Relaxed point defects in Pr2TcO5 (I4/m)

Each is one defect in a periodic cell, named by the atoms that it adds and removes. Nearby atoms may have rearranged, and its site needn't be the most stable one. Unless it was free, the lattice is the bulk crystal's, which may come from another functional.

One interstitial Tc atom (O40Pr16Tc9, charge +5), loosely relaxed in r2SCAN:
65
Lattice="8.8961 0 -5.9012 0 -8.8961 -5.9012 0 8.8961 -5.9012" pbc="T T T"
Tc 8.85 -0.062 -16.632
Pr 7.959 -2.791 -14.754
Pr 6.03 0.902 -14.755
O 7.209 -0.839 -13.304
O 4.418 -0.035 -13.252
O 7.996 1.687 -13.251
O 5.272 2.754 -13.261
O 8.805 -4.44 -13.244
O 6.006 -3.478 -13.229
Tc 8.85 -0.062 -12.878
Pr 3.483 1.598 -11.853
Pr 7.255 -5.446 -11.797
Pr 7.254 3.45 -11.81
Pr 5.423 -1.539 -11.702
Tc 8.884 0.015 -10.701
O 7.995 -7.209 -10.353
O 6.23 -3.67 -10.374
O 3.706 -2.755 -10.398
O 5.341 2.831 -10.404
O 8.806 4.456 -10.363
O 6.005 5.419 -10.378
O 5.272 -6.143 -10.346
O 0.821 -1.692 -10.271
O 7.18 -0.827 -10.271
O 4.422 0.072 -10.319
O 1.62 0.792 -10.326
O 8.033 1.664 -10.285
O 7.21 8.057 -10.303
O 2.781 3.569 -10.15
Tc 4.548 4.431 -9.966
Tc 4.509 -4.463 -9.948
Pr 7.87 -2.693 -8.853
Pr 2.856 -0.903 -8.853
Pr 6.078 0.919 -8.853
Pr 0.727 2.387 -8.853
Tc 2.086 4.89 -8.854
Tc 4.508 -4.463 -7.758
Tc 4.549 4.431 -7.741
O 0.546 4.63 -7.655
O 2.783 3.568 -7.559
O 3.244 5.938 -7.591
O 1.647 -7.982 -7.387
O 2.799 -5.228 -7.359
O 0.821 -1.693 -7.435
O 7.18 -0.828 -7.433
O 4.423 0.072 -7.386
O 1.62 0.791 -7.378
O 8.033 1.664 -7.42
O 0.82 7.298 -7.409
O 6.229 -3.671 -7.331
O 3.706 -2.754 -7.31
O 5.341 2.832 -7.301
Tc 8.882 0.015 -7.005
Pr 1.657 -3.448 -6.145
Pr 5.422 -1.538 -6.003
Pr 3.483 1.598 -5.853
Pr 1.657 5.447 -5.661
O 4.416 -0.035 -4.454
O 0.818 -1.6 -4.397
O 1.647 0.913 -4.417
O 2.799 3.668 -4.447
O 3.244 -2.957 -4.214
O 0.543 -4.267 -4.149
Pr 2.764 -0.729 -2.95
Pr 0.888 2.825 -2.952

One interstitial Tc atom (O40Pr16Tc9, charge +2, atomic moments summing to 2.7 μB), loosely relaxed in r2SCAN:
65
Lattice="8.8961 0 -5.9012 0 -8.8961 -5.9012 0 8.8961 -5.9012" pbc="T T T"
Tc 8.885 -0.046 -16.618
Pr 8 -2.816 -14.755
Pr 6.076 0.92 -14.756
O 8.87 -4.468 -13.288
O 7.231 -0.852 -13.302
O 4.46 0.013 -13.263
O 8.025 1.658 -13.292
O 5.292 2.77 -13.263
O 6.163 -3.546 -13.198
Tc 8.885 -0.046 -12.894
Pr 7.337 3.503 -11.867
Pr 5.373 -1.591 -11.754
Pr 3.502 1.618 -11.827
Pr 7.336 -5.391 -11.74
Tc 8.888 -0.02 -10.712
O 3.643 -2.771 -10.363
O 5.372 2.744 -10.393
O 6.162 5.348 -10.412
O 8.024 -7.238 -10.318
O 5.292 -6.127 -10.346
O 6.154 -3.623 -10.344
O 0.846 -1.703 -10.293
O 7.209 -0.86 -10.311
O 4.433 0.024 -10.321
O 1.637 0.814 -10.31
O 8.066 1.64 -10.305
O 2.763 3.6 -10.327
O 8.871 4.427 -10.32
O 7.231 8.044 -10.307
Tc 4.644 4.391 -10.011
Tc 4.482 -4.458 -9.946
Pr 7.977 -2.818 -8.854
Pr 2.836 -0.93 -8.854
Pr 6.101 0.873 -8.855
Pr 0.769 2.626 -8.854
Tc 2.659 4.995 -8.854
Tc 4.483 -4.457 -7.761
Tc 4.644 4.392 -7.699
O 1.676 -8.022 -7.379
O 2.787 -5.272 -7.359
O 6.154 -3.623 -7.363
O 0.847 -1.703 -7.416
O 7.209 -0.861 -7.398
O 4.435 0.026 -7.386
O 1.638 0.814 -7.397
O 8.066 1.64 -7.401
O 2.762 3.6 -7.383
O 0.099 4.456 -7.408
O 3.508 6.116 -7.392
O 0.859 7.247 -7.416
O 3.643 -2.769 -7.346
O 5.374 2.748 -7.313
Tc 8.887 -0.02 -6.996
Pr 1.626 -3.515 -6.036
Pr 5.372 -1.591 -5.953
Pr 3.501 1.619 -5.881
Pr 1.625 5.381 -5.771
O 0.102 -4.442 -4.399
O 3.509 -2.781 -4.414
O 0.859 -1.648 -4.392
O 4.457 0.014 -4.446
O 1.677 0.874 -4.426
O 2.787 3.625 -4.448
Pr 2.801 -0.718 -2.952
Pr 0.922 2.803 -2.952

One interstitial Tc atom (O40Pr16Tc9, charge +4, atomic moments summing to 0.9 μB), loosely relaxed in r2SCAN:
65
Lattice="8.8961 0 -5.9012 0 -8.8961 -5.9012 0 8.8961 -5.9012" pbc="T T T"
Tc 8.859 -0.053 -16.633
Pr 7.949 -2.805 -14.755
Pr 6.048 0.907 -14.755
O 7.215 -0.84 -13.306
O 5.278 2.756 -13.272
O 8.82 -4.452 -13.249
O 6.042 -3.493 -13.23
O 4.433 -0.019 -13.249
O 8.006 1.685 -13.248
Tc 8.858 -0.054 -12.878
Pr 7.24 -5.43 -11.815
Pr 3.499 1.611 -11.83
Pr 7.24 3.465 -11.793
Pr 5.418 -1.56 -11.721
Tc 8.886 0.009 -10.701
O 8.005 -7.211 -10.358
O 6.217 -3.663 -10.373
O 3.698 -2.759 -10.389
O 5.328 2.82 -10.41
O 8.821 4.443 -10.358
O 6.04 5.404 -10.377
O 5.278 -6.14 -10.335
O 0.823 -1.698 -10.279
O 7.181 -0.831 -10.283
O 4.423 0.054 -10.318
O 1.632 0.785 -10.33
O 8.04 1.659 -10.286
O 7.216 8.056 -10.302
O 2.752 3.577 -10.136
Tc 4.501 -4.465 -9.949
Tc 4.534 4.447 -9.939
Pr 7.86 -2.707 -8.853
Pr 2.848 -0.915 -8.853
Pr 6.065 0.937 -8.853
Pr 0.761 2.425 -8.852
Tc 2.037 4.942 -8.854
Tc 4.501 -4.465 -7.757
Tc 4.534 4.448 -7.768
O 2.753 3.576 -7.573
O 0.477 4.618 -7.628
O 3.272 5.978 -7.57
O 1.653 -7.987 -7.382
O 2.796 -5.238 -7.355
O 0.823 -1.698 -7.426
O 7.181 -0.831 -7.422
O 4.424 0.054 -7.388
O 1.632 0.785 -7.375
O 8.04 1.66 -7.419
O 0.83 7.29 -7.419
O 6.218 -3.664 -7.332
O 3.697 -2.759 -7.317
O 5.327 2.821 -7.295
Tc 8.886 0.009 -7.005
Pr 1.657 -3.46 -6.12
Pr 5.417 -1.559 -5.984
Pr 3.499 1.612 -5.876
Pr 1.657 5.436 -5.685
O 4.431 -0.019 -4.457
O 2.797 3.659 -4.451
O 0.828 -1.607 -4.386
O 1.654 0.909 -4.422
O 0.475 -4.276 -4.175
O 3.271 -2.918 -4.235
Pr 2.784 -0.729 -2.951
Pr 0.894 2.82 -2.952

One interstitial O atom (O41Pr16Tc8, charge +2), loosely relaxed in r2SCAN:
65
Lattice="8.8961 0 -5.9012 0 -8.8961 -5.9012 0 8.8961 -5.9012" pbc="T T T"
Pr 7.942 -2.77 -14.755
Pr 6.069 0.89 -14.757
O 8.8 -4.425 -13.3
O 5.98 -3.623 -13.258
O 7.237 -0.844 -13.28
O 4.451 -0.113 -13.312
O 8.083 1.675 -13.333
O 5.286 2.743 -13.234
Pr 3.523 1.548 -11.931
Pr 7.285 3.493 -11.884
Pr 7.286 -5.404 -11.725
Pr 5.448 -1.594 -11.693
O 2.84 3.572 -10.77
Tc 0.017 0.016 -10.709
O 5.285 -6.153 -10.376
O 6.15 -3.645 -10.375
O 5.219 2.898 -10.362
O 8.083 -7.22 -10.275
O 0.84 -1.649 -10.26
O 7.258 -0.839 -10.25
O 4.495 0.069 -10.333
O 1.691 0.866 -10.326
O 8.046 1.661 -10.331
O 8.801 4.47 -10.308
O 5.979 5.27 -10.349
O 7.237 8.053 -10.328
O 3.647 -2.764 -10.218
Tc 4.326 4.489 -10.143
Tc 4.428 -4.451 -9.937
Pr 8.001 -2.858 -8.854
Pr 2.84 -0.854 -8.853
Pr 6.122 0.941 -8.853
Pr 0.953 2.824 -8.855
O 3.011 4.92 -8.854
Tc 4.429 -4.451 -7.77
Tc 4.328 4.49 -7.566
O 2.766 -5.289 -7.486
O 3.649 -2.764 -7.49
O 7.257 -0.839 -7.458
O 1.679 -8.093 -7.447
O 0.841 -1.649 -7.448
O 4.496 0.068 -7.373
O 1.691 0.866 -7.383
O 8.047 1.66 -7.377
O 0.062 4.418 -7.369
O 0.858 7.201 -7.38
O 6.152 -3.645 -7.333
O 5.221 2.899 -7.349
Tc 0.016 0.017 -6.999
O 2.844 3.574 -6.935
O 3.666 6.1 -6.927
Pr 1.559 -3.5 -6.034
Pr 5.449 -1.595 -6.015
Pr 3.521 1.549 -5.777
Pr 1.558 5.396 -5.774
O 3.668 -2.797 -4.88
Tc 0.018 -0.012 -4.808
O 0.062 -4.477 -4.438
O 0.859 -1.693 -4.428
O 4.448 -0.113 -4.397
O 1.679 0.804 -4.358
O 2.765 3.607 -4.32
Pr 2.799 -0.997 -2.952
Pr 0.853 2.818 -2.952
Tc 0.018 -0.013 -1.098

One interstitial O atom (O41Pr16Tc8, charge +4, atomic moments summing to 1.8 μB), loosely relaxed in r2SCAN:
65
Lattice="8.8961 0 -5.9012 0 -8.8961 -5.9012 0 8.8961 -5.9012" pbc="T T T"
Tc 8.859 0.02 -16.202
Pr 7.871 -2.937 -14.729
Pr 5.928 0.997 -14.734
O 7.2 -0.775 -13.404
O 8.078 1.704 -13.359
O 8.856 -4.519 -13.312
O 4.359 -0.005 -13.311
O 6.09 -3.625 -13.22
Tc 8.874 0.022 -13.184
O 5.285 2.777 -13.222
Pr 5.297 -1.637 -11.861
Pr 7.235 -5.387 -11.81
Pr 3.534 1.642 -11.799
Pr 7.264 3.567 -11.839
O 7.223 -0.837 -10.467
O 5.282 -6.125 -10.409
O 8.875 -4.436 -10.354
O 6.101 -3.613 -10.375
O 3.598 -2.806 -10.383
O 5.297 2.775 -10.351
O 2.771 3.589 -10.398
O 6.1 5.278 -10.393
O 4.443 -0.005 -10.34
O 1.598 0.816 -10.282
O 8.072 1.605 -10.323
O 8.875 4.439 -10.336
O 8.062 -7.241 -10.157
O 7.222 8.124 -10.241
Tc 4.441 -4.471 -9.967
O 0.734 -1.593 -10.013
Tc 4.434 4.439 -9.967
Pr 7.859 -2.857 -8.962
Pr 6.055 0.971 -8.92
Pr 2.931 -0.984 -8.833
Pr 0.983 2.967 -8.831
Tc 4.449 -4.462 -7.777
Tc 4.437 4.44 -7.777
O 0.774 -1.628 -7.492
O 1.652 0.829 -7.521
O 2.793 -5.302 -7.424
O 6.115 -3.611 -7.408
O 4.523 -0.03 -7.393
O 5.282 2.769 -7.407
O 0.026 4.589 -7.414
O 3.578 6.091 -7.433
O 1.603 -7.905 -7.288
O 3.611 -2.796 -7.341
O 8.042 1.531 -7.278
O 2.775 3.592 -7.304
O 7.388 -0.966 -7.081
O 1.156 7.503 -6.619
Pr 1.638 -3.634 -5.994
Pr 3.55 1.613 -5.958
Pr 5.321 -1.67 -5.872
Pr 1.671 5.262 -5.834
O 0.862 -1.667 -4.864
Tc 0.006 -0.058 -4.873
O 1.627 0.836 -4.545
O 3.585 -2.799 -4.426
O 4.396 -0.014 -4.425
O 2.778 3.566 -4.416
Pr 2.818 -0.945 -3.011
Pr 0.92 2.801 -2.998
O 0.234 -0.558 -2.931
Tc 0.08 -0.081 -1.234

One interstitial O atom (O41Pr16Tc8, charge +1, atomic moments summing to 0.9 μB), loosely relaxed in r2SCAN:
65
Lattice="8.8961 0 -5.9012 0 -8.8961 -5.9012 0 8.8961 -5.9012" pbc="T T T"
Pr 7.937 -2.781 -14.756
Pr 6.073 0.891 -14.756
O 8.818 -4.433 -13.298
O 6.001 -3.62 -13.283
O 7.238 -0.846 -13.281
O 4.457 -0.104 -13.314
O 8.085 1.675 -13.323
O 5.292 2.743 -13.237
Pr 3.527 1.562 -11.913
Pr 7.269 3.501 -11.863
Pr 7.268 -5.396 -11.745
Pr 5.445 -1.607 -11.709
Tc 0.02 0.02 -10.71
O 2.812 3.55 -10.72
O 5.292 -6.153 -10.373
O 6.148 -3.641 -10.371
O 8.085 -7.22 -10.286
O 0.844 -1.651 -10.271
O 7.259 -0.837 -10.257
O 4.491 0.054 -10.335
O 1.697 0.861 -10.323
O 8.047 1.666 -10.329
O 5.225 2.885 -10.339
O 8.821 4.463 -10.311
O 6.001 5.272 -10.324
O 7.238 8.051 -10.328
O 3.641 -2.77 -10.214
Tc 4.32 4.494 -10.1
Tc 4.428 -4.452 -9.94
Pr 7.997 -2.849 -8.854
Pr 2.832 -0.859 -8.853
Pr 6.108 0.957 -8.855
Pr 1.006 2.859 -8.855
O 2.932 4.999 -8.854
Tc 4.429 -4.452 -7.768
Tc 4.321 4.496 -7.609
O 2.769 -5.298 -7.478
O 3.642 -2.769 -7.494
O 7.258 -0.837 -7.451
O 1.682 -8.095 -7.44
O 0.845 -1.652 -7.437
O 4.493 0.054 -7.372
O 1.698 0.861 -7.386
O 8.047 1.666 -7.379
O 5.226 2.887 -7.371
O 0.044 4.423 -7.369
O 0.854 7.197 -7.378
O 6.15 -3.641 -7.336
Tc 0.019 0.02 -7.001
O 2.815 3.552 -6.986
O 3.659 6.124 -6.941
Pr 1.573 -3.508 -6.006
Pr 5.445 -1.607 -5.997
Pr 3.526 1.561 -5.794
Pr 1.573 5.389 -5.801
O 3.66 -2.775 -4.867
Tc 0.024 -0.011 -4.806
O 0.045 -4.473 -4.438
O 0.855 -1.698 -4.429
O 4.454 -0.105 -4.394
O 1.682 0.803 -4.365
O 2.769 3.598 -4.329
Pr 2.823 -1.057 -2.951
Pr 0.86 2.809 -2.953
Tc 0.023 -0.01 -1.099

One interstitial O atom (O41Pr16Tc8, charge +3, atomic moments summing to 2.7 μB), loosely relaxed in r2SCAN:
65
Lattice="8.8961 0 -5.9012 0 -8.8961 -5.9012 0 8.8961 -5.9012" pbc="T T T"
Pr 6.075 0.962 -14.812
Pr 7.861 -2.932 -14.733
O 7.268 -0.791 -13.405
O 8.89 -4.468 -13.297
O 4.449 0.006 -13.334
O 8.075 1.671 -13.343
O 5.313 2.773 -13.305
O 6.05 -3.601 -13.222
Pr 3.547 1.643 -11.858
Pr 7.24 -5.379 -11.81
Pr 5.314 -1.631 -11.839
Pr 7.264 3.539 -11.836
Tc 0.099 -0.226 -10.681
O 8.132 -7.396 -10.4
O 5.299 -6.12 -10.383
O 6.119 -3.594 -10.394
O 3.621 -2.774 -10.392
O 4.405 0.001 -10.37
O 5.287 2.789 -10.418
O 2.767 3.557 -10.375
O 8.866 4.438 -10.359
O 6.101 5.284 -10.382
O 8.857 -4.468 -10.345
O 7.229 -0.839 -10.348
O 1.615 0.712 -10.296
O 8.099 1.597 -10.301
O 7.318 8.017 -10.316
Tc 4.471 -4.445 -9.98
Tc 4.422 4.448 -9.964
O 0.824 -1.734 -9.816
Pr 7.892 -2.861 -8.91
Pr 5.968 0.984 -8.931
Pr 0.916 2.866 -8.885
Pr 2.907 -0.991 -8.835
Tc 4.476 -4.464 -7.805
Tc 4.394 4.444 -7.779
O 7.959 1.808 -7.576
O 1.609 0.823 -7.501
O 2.813 -5.3 -7.418
O 6.137 -3.601 -7.381
O 7.152 -0.698 -7.351
O 4.431 0.015 -7.386
O 5.256 2.783 -7.372
O 2.749 3.586 -7.361
O 0.035 4.536 -7.407
O 3.524 6.12 -7.399
O 1.567 -7.898 -7.322
O 3.628 -2.8 -7.346
O 0.811 -1.609 -7.266
Tc 8.762 0.233 -7.205
Tc 0.003 -0.004 -7.124
O 0.668 7.6 -6.22
Pr 1.657 -3.646 -5.946
Pr 5.35 -1.651 -5.939
Pr 3.549 1.635 -5.928
Pr 1.648 5.32 -5.847
O 0.885 -1.71 -4.762
Tc 0.039 -0.091 -4.681
O 4.474 -0.01 -4.459
O 2.79 3.618 -4.481
O 3.593 -2.796 -4.449
O 1.672 0.83 -4.421
Pr 2.881 -0.927 -3.013
Pr 0.974 2.883 -3.027
O 0.438 -0.892 -2.676

Pr in place of one Tc atom (O40Pr17Tc7, charge -2), loosely relaxed in r2SCAN:
64
Lattice="8.8961 0 -5.9012 0 -8.8961 -5.9012 0 8.8961 -5.9012" pbc="T T T"
Pr 7.998 -2.773 -14.755
Pr 6.09 0.893 -14.765
O 6.125 -3.612 -13.276
O 4.386 -0.01 -13.264
O 5.311 2.793 -13.273
O 8.869 4.416 -13.264
O 7.221 -0.85 -13.221
O 8.049 1.648 -13.238
Pr 7.289 -5.405 -11.798
Pr 5.394 -1.636 -11.798
Pr 7.252 3.516 -11.832
Pr 3.532 1.624 -11.74
Pr 0.007 -0.007 -10.961
Tc 8.894 0.003 -10.616
O 5.236 -6.124 -10.359
O 6.148 -3.639 -10.363
O 3.666 -2.772 -10.368
O 8.004 1.699 -10.39
O 5.258 2.744 -10.359
O 2.786 3.668 -10.367
O 8.837 4.431 -10.352
O 6.115 5.232 -10.364
O 7.221 -0.877 -10.251
O 4.507 -0.038 -10.344
O 7.917 -7.017 -10.157
O 0.984 -1.887 -10.143
O 1.908 0.972 -10.142
O 6.994 7.921 -10.147
Tc 4.454 -4.448 -9.961
Tc 4.451 4.452 -9.954
Pr 8.048 -2.896 -8.902
Pr 2.814 -0.898 -8.863
Pr 6.053 1.003 -8.887
Pr 0.901 2.772 -8.856
Tc 4.451 -4.447 -7.77
Tc 4.449 4.451 -7.76
O 7.978 1.813 -7.549
O 0.915 7.096 -7.516
O 2.787 -5.331 -7.389
O 0.028 -4.415 -7.36
O 6.114 -3.559 -7.386
O 3.588 -2.791 -7.365
O 4.51 0.012 -7.362
O 2.773 3.612 -7.382
O 1.564 -8.082 -7.291
O 0.849 -1.649 -7.33
O 7.332 -0.795 -7.309
O 1.677 0.851 -7.314
O 5.264 2.785 -7.328
O 3.628 6.11 -7.341
Tc 0.003 0 -6.939
Pr 1.647 -3.513 -5.926
Pr 3.504 1.64 -5.897
Pr 1.613 5.405 -5.898
Pr 5.367 -1.619 -5.842
O 3.64 -2.741 -4.451
O 0.887 -1.7 -4.479
O 2.755 3.643 -4.464
O 0.061 -4.433 -4.449
O 4.39 0.038 -4.443
O 1.677 0.879 -4.342
Pr 2.836 -0.994 -2.986
Pr 0.858 2.901 -3.005
Tc 0.003 0.011 -1.808

Pr in place of one Tc atom (O40Pr17Tc7, charge -1, atomic moments summing to 0.9 μB), loosely relaxed in r2SCAN:
64
Lattice="8.8961 0 -5.9012 0 -8.8961 -5.9012 0 8.8961 -5.9012" pbc="T T T"
Pr 6.08 0.911 -14.753
Pr 7.983 -2.791 -14.748
O 6.114 -3.604 -13.274
O 4.38 -0.002 -13.267
O 5.314 2.801 -13.267
O 8.88 4.462 -13.264
O 7.221 -0.839 -13.221
O 8.063 1.655 -13.235
Pr 7.271 -5.388 -11.78
Pr 5.386 -1.633 -11.816
Pr 7.256 3.522 -11.831
Pr 3.529 1.633 -11.737
Pr 0.004 0.001 -10.887
O 5.231 -6.121 -10.366
O 6.152 -3.641 -10.377
O 3.669 -2.773 -10.368
O 8.02 1.695 -10.364
O 5.258 2.743 -10.361
O 2.784 3.671 -10.366
O 8.852 4.428 -10.352
O 6.116 5.228 -10.364
O 7.22 -0.867 -10.254
O 4.497 -0.04 -10.348
O 7.912 -7.002 -10.145
O 0.987 -1.893 -10.144
O 1.911 0.979 -10.121
O 6.991 7.919 -10.124
Tc 4.45 -4.447 -9.965
Tc 4.449 4.45 -9.954
Pr 7.99 -2.911 -8.927
Pr 2.82 -0.912 -8.851
Pr 6.015 0.988 -8.916
Pr 0.916 2.792 -8.846
Tc 4.45 -4.447 -7.775
Tc 4.449 4.449 -7.764
O 8.028 1.709 -7.549
O 0.869 7.192 -7.543
O 2.788 -5.333 -7.386
O 0.017 -4.46 -7.362
O 6.11 -3.56 -7.385
O 3.584 -2.798 -7.362
O 4.519 0.004 -7.366
O 2.785 3.604 -7.375
O 1.564 -8.092 -7.279
O 0.835 -1.655 -7.332
O 7.332 -0.799 -7.285
O 1.677 0.84 -7.317
O 5.289 2.784 -7.346
O 3.609 6.113 -7.349
Tc 0.002 0 -6.939
Pr 1.643 -3.519 -5.931
Pr 3.514 1.636 -5.913
Pr 1.628 5.391 -5.88
Pr 5.37 -1.63 -5.836
Tc 0 0.002 -4.753
O 3.642 -2.74 -4.457
O 0.878 -1.693 -4.46
O 2.749 3.644 -4.477
O 0.049 -4.427 -4.449
O 4.4 0.041 -4.448
O 1.677 0.869 -4.349
Pr 2.881 -0.983 -3.015
Pr 0.91 2.914 -3.027
Tc 0 0.003 -1.805

Pr in place of one O atom (O39Pr17Tc8, charge +3), loosely relaxed in r2SCAN:
64
Lattice="8.8961 0 -5.9012 0 -8.8961 -5.9012 0 8.8961 -5.9012" pbc="T T T"
Pr 8.027 -2.748 -14.765
Pr 5.927 0.573 -14.687
O 6.089 -3.603 -13.319
O 7.225 -0.885 -13.279
O 8.087 1.67 -13.342
O 5.353 2.696 -13.313
O 4.372 -0.136 -13.244
Pr 7.142 -5.466 -12.144
Pr 5.407 -1.668 -11.756
Pr 3.54 1.617 -11.831
Pr 7.187 3.538 -11.513
Tc 0.045 0.108 -10.695
O 5.348 -6.187 -10.36
O 3.671 -2.793 -10.418
O 4.466 -0.005 -10.352
O 5.229 2.805 -10.355
O 2.672 3.669 -10.45
O 8.249 -6.906 -10.33
O 6.371 -3.73 -10.302
O 0.834 -1.596 -10.349
O 7.206 -0.778 -10.317
O 1.767 0.854 -10.285
O 8.061 1.697 -10.331
O 6.104 5.319 -10.295
O 7.251 8.208 -10.331
Tc 4.389 4.498 -9.957
Tc 4.433 -4.476 -9.949
Pr 2.86 -0.938 -8.893
Pr 6.037 0.916 -8.876
Pr 7.103 -5.479 -8.812
Pr 7.932 -2.414 -8.733
Pr 1.378 2.669 -8.748
Tc 4.417 -4.454 -7.806
O 0.062 4.469 -7.815
Tc 4.417 4.507 -7.786
O 0.857 -1.646 -7.466
O 8.068 1.707 -7.529
O 1.702 -7.991 -7.406
O 2.782 -5.284 -7.383
O 6.191 -3.675 -7.359
O 3.614 -2.745 -7.364
O 4.46 -0.009 -7.382
O 1.747 0.817 -7.356
O 5.266 2.765 -7.43
O 3.53 6.112 -7.395
O 0.011 -4.405 -7.336
O 7.211 -0.742 -7.326
O 0.817 7.298 -7.318
O 2.817 3.597 -7.181
Tc 0.015 0.011 -7.011
Pr 1.752 -3.404 -6.052
Pr 5.378 -1.635 -5.93
Pr 3.574 1.592 -5.857
Pr 1.651 5.393 -5.924
Tc 0.01 0.03 -4.846
O 3.57 -2.754 -4.474
O 0.022 4.492 -4.451
O 0.76 -1.766 -4.422
O 4.396 -0.109 -4.412
O 1.665 0.795 -4.411
O 2.78 3.587 -4.419
Pr 2.721 -0.988 -2.961
Pr 0.973 2.83 -2.965
Tc 0.053 0.113 -1.056

Pr in place of one O atom (O39Pr17Tc8, charge +5), loosely relaxed in r2SCAN:
64
Lattice="8.8961 0 -5.9012 0 -8.8961 -5.9012 0 8.8961 -5.9012" pbc="T T T"
Pr 8.047 -2.752 -14.77
Pr 5.933 0.571 -14.68
O 6.089 -3.608 -13.336
O 7.244 -0.889 -13.281
O 8.085 1.669 -13.318
O 5.37 2.725 -13.319
O 4.377 -0.141 -13.244
Pr 7.142 -5.465 -12.143
Pr 5.43 -1.657 -11.763
Pr 3.555 1.596 -11.823
Pr 7.188 3.52 -11.512
Tc 0.049 0.103 -10.688
O 2.683 3.682 -10.48
O 5.343 -6.136 -10.367
O 3.712 -2.819 -10.398
O 0.849 -1.587 -10.364
O 4.466 -0.017 -10.354
O 8.236 -6.927 -10.317
O 6.337 -3.744 -10.29
O 7.214 -0.776 -10.323
O 1.752 0.867 -10.287
O 8.063 1.685 -10.32
O 5.217 2.812 -10.349
O 6.095 5.31 -10.297
O 7.266 8.206 -10.326
Tc 4.388 -4.477 -9.978
Tc 4.392 4.504 -9.969
Pr 2.849 -0.905 -8.89
Pr 6.03 0.91 -8.871
Pr 7.124 -5.486 -8.82
Pr 1.407 2.7 -8.757
Pr 7.916 -2.41 -8.743
Tc 4.391 -4.432 -7.764
O 0.054 4.473 -7.797
Tc 4.423 4.518 -7.776
O 0.866 -1.63 -7.477
O 8.059 1.692 -7.521
O 1.687 -7.988 -7.395
O 2.837 -5.315 -7.411
O 6.148 -3.698 -7.366
O 3.621 -2.759 -7.392
O 4.457 -0.022 -7.378
O 1.739 0.825 -7.366
O 5.256 2.777 -7.433
O 3.519 6.098 -7.39
O 0.032 -4.412 -7.328
O 7.218 -0.746 -7.327
O 0.805 7.306 -7.326
O 2.823 3.602 -7.151
Tc 0.012 0.024 -7.022
Pr 1.72 -3.368 -6.025
Pr 1.597 5.396 -5.978
Pr 5.397 -1.613 -5.911
Pr 3.575 1.572 -5.872
Tc 0.012 0.031 -4.839
O 3.572 -2.756 -4.483
O 0.034 4.482 -4.456
O 0.753 -1.768 -4.423
O 4.405 -0.101 -4.409
O 1.656 0.784 -4.413
O 2.809 3.544 -4.369
Pr 2.734 -0.985 -2.964
Pr 0.93 2.822 -2.961
Tc 0.058 0.116 -1.062

Pr in place of one O atom (O39Pr17Tc8, charge +4, atomic moments summing to 0.9 μB), loosely relaxed in r2SCAN:
64
Lattice="8.8961 0 -5.9012 0 -8.8961 -5.9012 0 8.8961 -5.9012" pbc="T T T"
Pr 8.036 -2.747 -14.767
Pr 5.923 0.579 -14.692
O 6.084 -3.602 -13.331
O 7.234 -0.877 -13.278
O 8.092 1.678 -13.319
O 5.368 2.701 -13.307
O 4.37 -0.142 -13.246
Pr 7.138 -5.459 -12.137
Pr 3.549 1.616 -11.837
Pr 5.41 -1.663 -11.747
Pr 7.178 3.521 -11.51
Tc 0.046 0.104 -10.687
O 2.682 3.67 -10.459
O 5.356 -6.177 -10.368
O 3.678 -2.803 -10.421
O 0.838 -1.591 -10.355
O 4.466 -0.004 -10.35
O 8.244 -6.934 -10.318
O 6.364 -3.735 -10.307
O 7.21 -0.772 -10.318
O 1.758 0.854 -10.289
O 8.065 1.688 -10.316
O 5.221 2.811 -10.345
O 6.09 5.313 -10.291
O 7.262 8.202 -10.329
Tc 4.42 -4.478 -9.967
Tc 4.387 4.504 -9.965
Pr 2.862 -0.945 -8.889
Pr 6.033 0.916 -8.872
Pr 7.106 -5.478 -8.813
Pr 1.392 2.682 -8.753
Pr 7.921 -2.417 -8.737
Tc 4.418 -4.454 -7.808
O 0.078 4.475 -7.844
Tc 4.418 4.516 -7.774
O 0.854 -1.634 -7.468
O 8.067 1.701 -7.516
O 1.691 -7.992 -7.4
O 2.796 -5.293 -7.384
O 6.194 -3.68 -7.356
O 3.617 -2.752 -7.363
O 4.461 -0.009 -7.383
O 1.739 0.817 -7.357
O 5.263 2.779 -7.433
O 3.518 6.102 -7.399
O 0.009 -4.404 -7.337
O 7.217 -0.738 -7.325
O 0.808 7.305 -7.317
O 2.825 3.596 -7.17
Tc 0.011 0.021 -7.018
Pr 1.744 -3.404 -6.057
Pr 5.379 -1.633 -5.937
Pr 3.579 1.586 -5.855
Pr 1.632 5.386 -5.938
Tc 0.014 0.03 -4.835
O 3.562 -2.762 -4.466
O 0.018 4.491 -4.455
O 0.757 -1.755 -4.427
O 4.396 -0.116 -4.413
O 1.659 0.793 -4.411
O 2.79 3.568 -4.41
Pr 2.727 -0.982 -2.962
Pr 0.972 2.843 -2.96
Tc 0.054 0.117 -1.062
